Relaxed structures: LaAuZnAs2

In LaAuZnAs2, every As atom was replaced by P or Sb. Each began in the structure of LaAuZnAs2, and the atoms and the lattice relaxed within its symmetry.

LaAuZnAs2 (P3m1), relaxed in LDA (VASP):
{"group": "P3m1", "cell": {"a": 4.276, "c": 6.785}, "sites": [["As", "1a", 0, 0, 0.2477], ["As", "1c", "2/3", "1/3", 0.7313], ["Au", "1c", "2/3", "1/3", 0.3264], ["La", "1b", "1/3", "2/3", 0.9978], ["Zn", "1a", 0, 0, 0.6214]]}

LaAuZnAs2 (P3m1), relaxed in r2SCAN+D3(BJ)-ATM (our DFT code):
{"group": "P3m1", "cell": {"a": 4.323, "c": 6.941}, "sites": [["As", "1a", 0, 0, 0.251], ["As", "1c", "2/3", "1/3", 0.7326], ["Au", "1c", "2/3", "1/3", 0.3238], ["La", "1b", "1/3", "2/3", 0.9997], ["Zn", "1a", 0, 0, 0.6175]]}

LaAuZnAs2 (P3m1), relaxed in SCAN+rVV10 (VASP):
{"group": "P3m1", "cell": {"a": 4.296, "c": 6.93}, "sites": [["As", "1a", 0, 0, 0.2573], ["As", "1c", "2/3", "1/3", 0.7294], ["Au", "1c", "2/3", "1/3", 0.3168], ["La", "1b", "1/3", "2/3", 0.0001], ["Zn", "1a", 0, 0, 0.621]]}

LaAuZnAs2 (P3m1), relaxed in AM05 (SIESTA):
{"group": "P3m1", "cell": {"a": 4.323, "c": 6.875}, "sites": [["As", "1a", 0, 0, 0.2389], ["As", "1c", "2/3", "1/3", 0.7356], ["Au", "1c", "2/3", "1/3", 0.3386], ["La", "1b", "1/3", "2/3", 0.999], ["Zn", "1a", 0, 0, 0.6125]]}

LaAuZnP2 (P3m1), relaxed in PBEsol (our DFT code):
{"group": "P3m1", "cell": {"a": 4.144, "c": 6.742}, "sites": [["Au", "1c", "2/3", "1/3", 0.3356], ["La", "1b", "1/3", "2/3", 0.9971], ["P", "1a", 0, 0, 0.2475], ["P", "1c", "2/3", "1/3", 0.7278], ["Zn", "1a", 0, 0, 0.6166]]}

LaAuZnP2 (P3m1), relaxed in LDA (VASP):
{"group": "P3m1", "cell": {"a": 4.119, "c": 6.692}, "sites": [["Au", "1c", "2/3", "1/3", 0.335], ["La", "1b", "1/3", "2/3", 0.9965], ["P", "1a", 0, 0, 0.2484], ["P", "1c", "2/3", "1/3", 0.7271], ["Zn", "1a", 0, 0, 0.6176]]}

LaAuZnP2 (P3m1), relaxed in r2SCAN+D3(BJ)-ATM (our DFT code):
{"group": "P3m1", "cell": {"a": 4.17, "c": 6.825}, "sites": [["Au", "1c", "2/3", "1/3", 0.333], ["La", "1b", "1/3", "2/3", 0.9983], ["P", "1a", 0, 0, 0.2506], ["P", "1c", "2/3", "1/3", 0.7283], ["Zn", "1a", 0, 0, 0.6143]]}

LaAuZnP2 (P3m1), relaxed in SCAN+rVV10 (VASP):
{"group": "P3m1", "cell": {"a": 4.154, "c": 6.819}, "sites": [["Au", "1c", "2/3", "1/3", 0.3246], ["La", "1b", "1/3", "2/3", 0.9984], ["P", "1a", 0, 0, 0.2578], ["P", "1c", "2/3", "1/3", 0.7271], ["Zn", "1a", 0, 0, 0.6167]]}

LaAuZnP2 (P3m1), relaxed in HSE06 (our DFT code):
{"group": "P3m1", "cell": {"a": 4.188, "c": 6.843}, "sites": [["Au", "1c", "2/3", "1/3", 0.3354], ["La", "1b", "1/3", "2/3", 0.0001], ["P", "1a", 0, 0, 0.246], ["P", "1c", "2/3", "1/3", 0.7301], ["Zn", "1a", 0, 0, 0.6131]]}

LaAuZnP2 (P3m1), relaxed in AM05 (SIESTA):
{"group": "P3m1", "cell": {"a": 4.157, "c": 6.761}, "sites": [["Au", "1c", "2/3", "1/3", 0.3407], ["La", "1b", "1/3", "2/3", 0.9967], ["P", "1a", 0, 0, 0.2441], ["P", "1c", "2/3", "1/3", 0.7296], ["Zn", "1a", 0, 0, 0.6135]]}

LaAuZnSb2 (P3m1), relaxed in LDA (VASP):
{"group": "P3m1", "cell": {"a": 4.551, "c": 7.293}, "sites": [["Au", "1c", "2/3", "1/3", 0.2183], ["La", "1b", "1/3", "2/3", 0.0005], ["Sb", "1a", 0, 0, 0.2999], ["Sb", "1c", "2/3", "1/3", 0.7498], ["Zn", "1a", 0, 0, 0.6561]]}

LaAuZnSb2 (P3m1), relaxed in r2SCAN+D3(BJ)-ATM (our DFT code):
{"group": "P3m1", "cell": {"a": 4.591, "c": 7.518}, "sites": [["Au", "1c", "2/3", "1/3", 0.2288], ["La", "1b", "1/3", "2/3", 0.0025], ["Sb", "1a", 0, 0, 0.2974], ["Sb", "1c", "2/3", "1/3", 0.7484], ["Zn", "1a", 0, 0, 0.6475]]}

LaAuZnSb2 (P3m1), relaxed in SCAN+rVV10 (VASP):
{"group": "P3m1", "cell": {"a": 4.542, "c": 7.515}, "sites": [["Au", "1c", "2/3", "1/3", 0.224], ["La", "1b", "1/3", "2/3", 0.002], ["Sb", "1a", 0, 0, 0.3018], ["Sb", "1c", "2/3", "1/3", 0.7451], ["Zn", "1a", 0, 0, 0.6516]]}

LaAuZnSb2 (P3m1), relaxed in AM05 (SIESTA):
{"group": "P3m1", "cell": {"a": 4.641, "c": 7.354}, "sites": [["Au", "1c", "2/3", "1/3", 0.2095], ["La", "1b", "1/3", "2/3", 0.0024], ["Sb", "1a", 0, 0, 0.2985], ["Sb", "1c", "2/3", "1/3", 0.7564], ["Zn", "1a", 0, 0, 0.6578]]}

LaAuZnP2 (P3m1), held on the lattice of LaAuZnAs2, relaxed in r2SCAN (our DFT code):
{"group": "P3m1", "cell": {"a": 4.344, "c": 6.98}, "sites": [["Au", "1c", "2/3", "1/3", 0.304], ["La", "1b", "1/3", "2/3", 0.9983], ["P", "1a", 0, 0, 0.2661], ["P", "1c", "2/3", "1/3", 0.7388], ["Zn", "1a", 0, 0, 0.6173]]}

LaAuZnP2 (P3m1), held on the lattice of LaAuZnAs2, relaxed in PBEsol (our DFT code):
{"group": "P3m1", "cell": {"a": 4.303, "c": 6.846}, "sites": [["Au", "1c", "2/3", "1/3", 0.3198], ["La", "1b", "1/3", "2/3", 0.9989], ["P", "1a", 0, 0, 0.2564], ["P", "1c", "2/3", "1/3", 0.7317], ["Zn", "1a", 0, 0, 0.6178]]}

LaAuZnP2 (P3m1), held on the lattice of LaAuZnAs2, relaxed in LDA (VASP):
{"group": "P3m1", "cell": {"a": 4.276, "c": 6.786}, "sites": [["Au", "1c", "2/3", "1/3", 0.3201], ["La", "1b", "1/3", "2/3", 0.9984], ["P", "1a", 0, 0, 0.2569], ["P", "1c", "2/3", "1/3", 0.7303], ["Zn", "1a", 0, 0, 0.619]]}

LaAuZnP2 (P3m1), held on the lattice of LaAuZnAs2, relaxed in r2SCAN+D3(BJ)-ATM (our DFT code):
{"group": "P3m1", "cell": {"a": 4.323, "c": 6.94}, "sites": [["Au", "1c", "2/3", "1/3", 0.3103], ["La", "1b", "1/3", "2/3", 0.9988], ["P", "1a", 0, 0, 0.2629], ["P", "1c", "2/3", "1/3", 0.736], ["Zn", "1a", 0, 0, 0.6166]]}

LaAuZnP2 (P3m1), held on the lattice of LaAuZnAs2, relaxed in SCAN+rVV10 (VASP):
{"group": "P3m1", "cell": {"a": 4.296, "c": 6.929}, "sites": [["Au", "1c", "2/3", "1/3", 0.3024], ["La", "1b", "1/3", "2/3", 0.9986], ["P", "1a", 0, 0, 0.2684], ["P", "1c", "2/3", "1/3", 0.7353], ["Zn", "1a", 0, 0, 0.62]]}

LaAuZnP2 (P3m1), held on the lattice of LaAuZnAs2, relaxed in HSE06 (our DFT code):
{"group": "P3m1", "cell": {"a": 4.333, "c": 6.979}, "sites": [["Au", "1c", "2/3", "1/3", 0.3168], ["La", "1b", "1/3", "2/3", 0.0015], ["P", "1a", 0, 0, 0.2554], ["P", "1c", "2/3", "1/3", 0.7368], ["Zn", "1a", 0, 0, 0.614]]}

LaAuZnP2 (P3m1), held on the lattice of LaAuZnAs2, relaxed in AM05 (SIESTA):
{"group": "P3m1", "cell": {"a": 4.323, "c": 6.876}, "sites": [["Au", "1c", "2/3", "1/3", 0.3306], ["La", "1b", "1/3", "2/3", 0.9995], ["P", "1a", 0, 0, 0.2503], ["P", "1c", "2/3", "1/3", 0.7321], ["Zn", "1a", 0, 0, 0.612]]}
